Relaxed structures: Fm-3m HfN(100) on P63mc AlN(10-10)

3 cells of HfN(100) on 2 of AlN(10-10), with [011] along [1-210]; the film is strained by +3.8% and −2.8% in the plane and +0.0% along its normal. The learned potential PET-MAD placed the film on the substrate, for up to three pairs of terminations. DFT then relaxed up to 6 Å on each side of the interface, with the rest of the substrate held and the rest of the film rigid, and the same atoms of each slab alone.

The strained slab of Fm-3m HfN(100) alone (18 Hf and 18 N atoms), relaxed in r2SCAN+rVV10:
36
Lattice="3.1016 0 0 0 9.9436 0 0 0 25.6" pbc="T T F"
N 0.031 1.264 7.136
N 0.031 4.579 7.136
N 0.031 7.893 7.136
Hf 1.582 2.921 7.309
Hf 1.582 6.236 7.309
Hf 1.582 9.55 7.309
N 1.582 2.922 9.399
N 1.582 6.236 9.399
N 1.582 9.551 9.399
Hf 0.031 1.264 9.491
Hf 0.031 4.579 9.491
Hf 0.031 7.894 9.491
Hf 1.582 2.922 11.638
Hf 1.582 6.237 11.638
Hf 1.582 9.551 11.638
N 0.031 1.265 11.736
N 0.031 4.58 11.736
N 0.031 7.894 11.736
Hf 0.031 1.265 13.921
N 1.582 2.922 13.921
Hf 0.031 4.58 13.921
N 1.582 6.237 13.921
Hf 0.031 7.894 13.921
N 1.582 9.552 13.921
N 0.034 1.264 16.192
Hf 1.584 2.921 16.166
N 0.034 4.579 16.192
Hf 1.584 6.236 16.166
N 0.034 7.893 16.192
Hf 1.584 9.55 16.166
Hf 0.036 1.264 18.324
Hf 0.036 4.579 18.324
Hf 0.036 7.894 18.324
N 1.588 2.921 18.511
N 1.588 6.235 18.511
N 1.588 9.55 18.511
